Relaxed structures from a DFT study of EtSH adsorbed on bare CoSi2(111), ending in a Si-Co-Si trilayer

They can include metastable forms and reference structures, such as a clean host or a free molecule. Learned potentials proposed many of the starting structures, and made any amorphous part.

A slab (C2Co27H6SSi54), relaxed in r2SCAN+rVV10 with the first 27 atoms held:
90
Lattice="11.2586 0 0 -5.6293 9.7502 0 0 0 29" pbc="T T F"
Si 0 0 5
Si 3.753 0 5
Si 7.506 0 5
Si -1.876 3.25 5
Si 1.876 3.25 5
Si 5.629 3.25 5
Si -3.753 6.5 5
Si 0 6.5 5
Si 3.753 6.5 5
Co 0 2.167 5.766
Co 3.753 2.167 5.766
Co 7.506 2.167 5.766
Co -1.876 5.417 5.766
Co 1.876 5.417 5.766
Co 5.629 5.417 5.766
Co -3.753 8.667 5.766
Co 0 8.667 5.766
Co 3.753 8.667 5.766
Si 1.876 1.083 6.532
Si 5.629 1.083 6.532
Si 9.382 1.083 6.532
Si 0 4.333 6.532
Si 3.753 4.333 6.532
Si 7.506 4.333 6.532
Si -1.876 7.583 6.532
Si 1.876 7.583 6.532
Si 5.629 7.583 6.532
Si -0.019 2.152 8.048
Si 3.777 2.151 8.049
Si 7.509 2.164 8.031
Si -1.876 5.416 8.033
Si 1.88 5.439 8.049
Si 5.636 5.415 8.034
Si -3.749 8.662 8.034
Si 0.004 8.665 8.032
Si 3.756 8.666 8.031
Co 1.879 1.078 8.832
Co 0 4.334 8.831
Co 3.76 4.33 8.832
Co 7.51 4.329 8.832
Co -1.87 7.582 8.832
Co 5.632 7.582 8.831
Co 5.662 1.064 8.88
Co 9.356 1.065 8.88
Co 1.881 7.615 8.88
Si -1.873 3.249 9.636
Si 1.878 3.248 9.615
Si 5.636 3.248 9.633
Si -3.748 6.497 9.618
Si 0.003 6.499 9.633
Si 3.759 6.497 9.628
Si -5.626 9.746 9.633
Si -1.873 9.746 9.631
Si 1.88 9.748 9.74
Si 1.881 1.077 11.123
Si 0.004 4.33 11.122
Si 3.763 4.329 11.124
Si 7.514 4.354 11.111
Si -1.89 7.568 11.114
Si 5.661 7.566 11.11
Si 5.654 1.065 11.179
Si 9.368 1.067 11.177
Si 1.883 7.604 11.179
Co 0.008 0.002 11.93
Co 3.753 0.001 11.928
Co -1.862 3.247 11.935
Co 1.879 3.247 11.906
Co 5.63 3.242 11.932
Co -3.747 6.496 11.92
Co 0.01 6.492 11.929
Co 3.756 6.49 11.921
Co 1.874 9.749 12.262
Si 7.518 2.279 12.544
Si 3.863 8.602 12.548
Si 0.022 2.173 12.579
Si 3.729 2.176 12.569
Si -1.878 5.419 12.596
Si 1.88 5.391 12.572
Si 5.638 5.416 12.593
Si -0.098 8.606 12.558
Si -3.751 8.657 12.595
S 2.017 9.661 14.49
H 8.597 0.822 14.818
H 5.915 1.576 14.802
C 6.285 0.748 15.409
H -0.126 9.739 15.467
H 7.527 1.972 16.685
C 6.766 1.194 16.773
H 7.18 0.364 17.346
H 5.927 1.611 17.332

A slab (C2Co27H6SSi54), relaxed in r2SCAN+rVV10 with the first 27 atoms held:
90
Lattice="11.2586 0 0 -5.6293 9.7502 0 0 0 29" pbc="T T F"
Si 0 0 5
Si 3.753 0 5
Si 7.506 0 5
Si -1.876 3.25 5
Si 1.876 3.25 5
Si 5.629 3.25 5
Si -3.753 6.5 5
Si 0 6.5 5
Si 3.753 6.5 5
Co 0 2.167 5.766
Co 3.753 2.167 5.766
Co 7.506 2.167 5.766
Co -1.876 5.417 5.766
Co 1.876 5.417 5.766
Co 5.629 5.417 5.766
Co -3.753 8.667 5.766
Co 0 8.667 5.766
Co 3.753 8.667 5.766
Si 1.876 1.083 6.532
Si 5.629 1.083 6.532
Si 9.382 1.083 6.532
Si 0 4.333 6.532
Si 3.753 4.333 6.532
Si 7.506 4.333 6.532
Si -1.876 7.583 6.532
Si 1.876 7.583 6.532
Si 5.629 7.583 6.532
Si 0.003 2.189 8.05
Si 3.759 2.165 8.034
Si 7.506 2.166 8.033
Si -1.873 5.415 8.032
Si 1.879 5.416 8.031
Si 5.632 5.412 8.034
Si -3.729 8.651 8.049
Si 0.003 8.665 8.031
Si 3.733 8.652 8.048
Co 1.883 1.08 8.832
Co 5.633 1.079 8.832
Co 9.382 1.083 8.831
Co 3.755 4.332 8.832
Co 7.511 4.332 8.832
Co 5.632 7.578 8.831
Co 0.004 4.365 8.88
Co -1.843 7.564 8.88
Co 1.85 7.565 8.88
Si -1.874 3.249 9.632
Si 1.882 3.247 9.628
Si 5.633 3.247 9.617
Si -3.75 6.496 9.63
Si 3.756 6.496 9.633
Si -5.628 9.748 9.614
Si -1.871 9.748 9.633
Si 1.879 9.749 9.636
Si 0.003 6.497 9.74
Si 1.886 1.079 11.125
Si 5.637 1.104 11.111
Si 9.386 1.08 11.122
Si 3.784 4.316 11.111
Si 7.491 4.317 11.113
Si 5.633 7.578 11.123
Si 0.007 4.355 11.18
Si -1.853 7.566 11.178
Si 1.861 7.566 11.178
Co -1.867 3.241 11.928
Co 1.878 3.241 11.923
Co 5.635 3.246 11.92
Co -3.753 6.501 11.925
Co 3.76 6.502 11.93
Co -5.627 9.747 11.906
Co -1.876 9.743 11.931
Co 1.89 9.747 11.935
Co -0.004 6.5 12.268
Si 0.012 8.779 12.544
Si 0.003 2.141 12.572
Si 3.76 2.167 12.593
Si 7.503 2.168 12.595
Si -1.976 5.355 12.553
Si 1.985 5.354 12.55
Si 5.631 5.407 12.595
Si -3.776 8.676 12.569
Si 3.775 8.673 12.579
S 0.122 6.403 14.497
H 1.089 7.291 14.841
H -1.487 8.173 14.871
H -2.074 6.571 15.332
C -1.23 7.258 15.409
C -0.821 7.514 16.843
H 0.018 8.211 16.898
H -0.539 6.591 17.351
H -1.659 7.959 17.383

A slab (C2Co27H6SSi54), relaxed in r2SCAN+rVV10 with the first 27 atoms held:
90
Lattice="11.2586 0 0 -5.6293 9.7502 0 0 0 29" pbc="T T F"
Si 0 0 5
Si 3.753 0 5
Si 7.506 0 5
Si -1.876 3.25 5
Si 1.876 3.25 5
Si 5.629 3.25 5
Si -3.753 6.5 5
Si 0 6.5 5
Si 3.753 6.5 5
Co 0 2.167 5.766
Co 3.753 2.167 5.766
Co 7.506 2.167 5.766
Co -1.876 5.417 5.766
Co 1.876 5.417 5.766
Co 5.629 5.417 5.766
Co -3.753 8.667 5.766
Co 0 8.667 5.766
Co 3.753 8.667 5.766
Si 1.876 1.083 6.532
Si 5.629 1.083 6.532
Si 9.382 1.083 6.532
Si 0 4.333 6.532
Si 3.753 4.333 6.532
Si 7.506 4.333 6.532
Si -1.876 7.583 6.532
Si 1.876 7.583 6.532
Si 5.629 7.583 6.532
Si 0.003 2.159 8.031
Si 3.748 2.172 8.041
Si 7.518 2.171 8.041
Si -1.875 5.404 8.043
Si 1.883 5.404 8.042
Si 5.633 5.414 8.039
Si -3.761 8.668 8.043
Si 0.005 8.669 8.047
Si 3.768 8.668 8.042
Co 1.87 1.086 8.835
Co 5.633 1.091 8.843
Co 9.397 1.085 8.836
Co 0.005 4.313 8.833
Co -1.877 7.58 8.846
Co 1.888 7.579 8.846
Co 3.759 4.334 8.854
Co 7.509 4.332 8.853
Co 5.633 7.577 8.855
Si 3.75 0.004 9.585
Si 7.515 0.003 9.584
Si -1.873 3.245 9.639
Si 1.883 3.245 9.64
Si 5.633 3.259 9.646
Si 0.004 6.487 9.563
Si 7.502 6.494 9.645
Si -5.625 9.745 9.643
Si 3.765 6.494 9.652
Si 1.87 1.084 11.125
Si 5.637 1.11 11.139
Si 9.406 1.085 11.126
Si 0.009 4.297 11.122
Si 3.761 4.331 11.148
Si 7.514 4.329 11.146
Si 1.904 7.571 11.147
Si -1.885 7.571 11.151
Si 5.636 7.578 11.15
Co 0.008 6.473 11.827
Co 0.007 0.001 11.943
Co 3.756 0.005 11.862
Co 7.514 0.004 11.859
Co -1.864 3.239 11.939
Co 1.88 3.238 11.941
Co 5.636 3.254 11.955
Co -3.745 6.498 11.953
Co 3.757 6.499 11.963
Si 0.002 8.655 12.466
Si 0.005 2.162 12.61
Si 3.752 2.159 12.569
Si 7.518 2.161 12.562
Si -1.864 5.406 12.552
Si 1.872 5.404 12.557
Si 5.634 5.419 12.608
Si -3.745 8.675 12.571
Si 3.755 8.677 12.572
H 5.82 0.95 14.666
S -0.047 8.325 14.749
H 1.215 7.846 14.824
H 8.06 0.14 15.424
C 5.908 0.234 15.486
C 7.264 0.306 16.154
H 5.084 0.394 16.182
H 7.403 1.302 16.576
H 1.73 9.326 16.959

A slab (C2Co27H6SSi54), relaxed in rev-vdW-DF2 with the first 27 atoms held:
90
Lattice="11.3464 0 0 -5.6732 9.8263 0 0 0 29.2262" pbc="T T F"
Si 0 0 5.039
Si 3.782 0 5.039
Si 7.564 0 5.039
Si -1.891 3.275 5.039
Si 1.891 3.275 5.039
Si 5.673 3.275 5.039
Si -3.782 6.551 5.039
Si 0 6.551 5.039
Si 3.782 6.551 5.039
Co 0 2.184 5.811
Co 3.782 2.184 5.811
Co 7.565 2.184 5.811
Co -1.891 5.459 5.811
Co 1.891 5.459 5.811
Co 5.673 5.459 5.811
Co -3.782 8.735 5.811
Co 0 8.735 5.811
Co 3.782 8.735 5.811
Si 1.891 1.091 6.583
Si 5.673 1.091 6.583
Si 9.455 1.091 6.583
Si 0 4.367 6.583
Si 3.782 4.367 6.583
Si 7.564 4.367 6.583
Si -1.891 7.642 6.583
Si 1.891 7.642 6.583
Si 5.673 7.642 6.583
Si -0.02 2.17 8.11
Si 3.805 2.169 8.111
Si 7.566 2.182 8.093
Si -1.891 5.459 8.095
Si 1.894 5.483 8.111
Si 5.677 5.458 8.096
Si -3.78 8.732 8.095
Si 0.003 8.734 8.094
Si 3.784 8.735 8.093
Co 1.893 1.089 8.903
Co 0.001 4.368 8.902
Co 3.787 4.364 8.904
Co 7.567 4.364 8.903
Co -1.887 7.642 8.904
Co 5.674 7.643 8.904
Co 5.706 1.073 8.954
Co 9.428 1.074 8.955
Co 1.895 7.676 8.955
Si -1.888 3.275 9.72
Si 1.893 3.274 9.705
Si 5.678 3.274 9.719
Si -3.779 6.549 9.702
Si 3.787 6.548 9.715
Si 0.002 6.55 9.718
Si -5.67 9.823 9.718
Si -1.889 9.823 9.717
Si 1.893 9.825 9.827
Si 1.894 1.087 11.213
Si 0.003 4.366 11.212
Si 3.79 4.365 11.215
Si 7.57 4.391 11.2
Si -1.907 7.628 11.204
Si 5.703 7.627 11.202
Si 5.701 1.072 11.274
Si 9.434 1.073 11.274
Si 1.897 7.673 11.276
Co 0.006 0.006 12.033
Co 3.781 0.004 12.03
Co -1.876 3.274 12.035
Co 1.892 3.275 12.016
Co 5.672 3.269 12.034
Co -3.778 6.548 12.025
Co 0.01 6.543 12.031
Co 3.781 6.543 12.026
Co 7.557 0.001 12.382
Si 0.021 2.193 12.71
Si 3.756 2.196 12.7
Si 7.576 2.305 12.672
Si 1.893 5.434 12.706
Si -1.893 5.462 12.724
Si 5.678 5.459 12.723
Si -3.781 8.728 12.724
Si -0.106 8.669 12.689
Si 3.895 8.67 12.684
S 2.008 9.754 14.631
H 5.955 1.627 14.899
H 8.632 0.859 14.956
C 6.301 0.787 15.522
H 5.502 0.033 15.557
H 7.527 2.004 16.84
C 6.746 1.231 16.902
H 5.89 1.665 17.44
H 7.132 0.391 17.497

A slab (C2Co27H6SSi54), relaxed in vdW-DF2 with the first 27 atoms held:
90
Lattice="11.6053 0 0 -5.8027 10.0505 0 0 0 29.8932" pbc="T T F"
Si 0 0 5.154
Si 3.869 0 5.154
Si 7.737 0 5.154
Si -1.934 3.35 5.154
Si 1.934 3.35 5.154
Si 5.802 3.35 5.154
Si -3.869 6.7 5.154
Si 0 6.7 5.154
Si 3.869 6.7 5.154
Co 0 2.234 5.944
Co 3.869 2.234 5.944
Co 7.737 2.234 5.944
Co -1.934 5.584 5.944
Co 1.934 5.584 5.944
Co 5.802 5.584 5.944
Co -3.869 8.934 5.944
Co 0 8.934 5.944
Co 3.869 8.934 5.944
Si 1.934 1.116 6.733
Si 5.802 1.116 6.733
Si 9.671 1.116 6.733
Si 0 4.466 6.733
Si 3.869 4.466 6.733
Si 7.737 4.466 6.733
Si -1.934 7.817 6.733
Si 1.934 7.817 6.733
Si 5.802 7.817 6.733
Si -0.025 2.216 8.291
Si 3.899 2.215 8.292
Si 7.74 2.233 8.271
Si -1.931 5.582 8.273
Si 1.939 5.613 8.292
Si 5.807 5.582 8.275
Si -3.865 8.932 8.274
Si 0.002 8.931 8.271
Si 3.873 8.931 8.27
Co 1.938 1.117 9.107
Co 0.005 4.464 9.107
Co 3.872 4.462 9.109
Co 7.741 4.464 9.109
Co -1.93 7.815 9.11
Co 5.806 7.816 9.11
Co 5.842 1.093 9.171
Co 9.639 1.094 9.172
Co 1.939 7.856 9.172
Si 1.938 3.349 9.948
Si 5.806 3.351 9.949
Si -3.865 6.697 9.934
Si 0.001 6.695 9.949
Si 3.877 6.693 9.945
Si -5.793 10.047 9.948
Si -1.935 10.047 9.947
Si -1.928 3.352 9.95
Si 1.938 10.047 10.092
Si 1.941 1.111 11.477
Si 0.007 4.463 11.476
Si 3.881 4.463 11.48
Si 7.746 4.488 11.463
Si -1.948 7.799 11.465
Si 5.835 7.8 11.465
Si 5.846 1.088 11.553
Si 9.638 1.088 11.555
Si 1.942 7.859 11.555
Co 0.007 0.007 12.307
Co 3.872 0.004 12.305
Co -1.915 3.343 12.31
Co 1.939 3.348 12.307
Co 5.804 3.337 12.309
Co -3.862 6.695 12.301
Co 0.015 6.691 12.307
Co 3.866 6.693 12.302
Co 1.927 10.05 12.741
Si 0.03 2.247 13.022
Si 3.839 2.248 13.016
Si 7.751 2.378 12.996
Si -1.933 5.583 13.034
Si 1.937 5.551 13.019
Si 5.805 5.582 13.033
Si -3.868 8.929 13.033
Si -0.128 8.854 13.006
Si 4.002 8.859 13.005
S 2.023 9.928 15.125
H 6.195 1.684 15.437
H 8.792 0.777 15.453
H 5.592 0.098 15.942
C 6.434 0.788 16.009
C 6.807 1.108 17.458
H 7.644 1.807 17.506
H 7.073 0.207 18.013
H 5.952 1.575 17.954
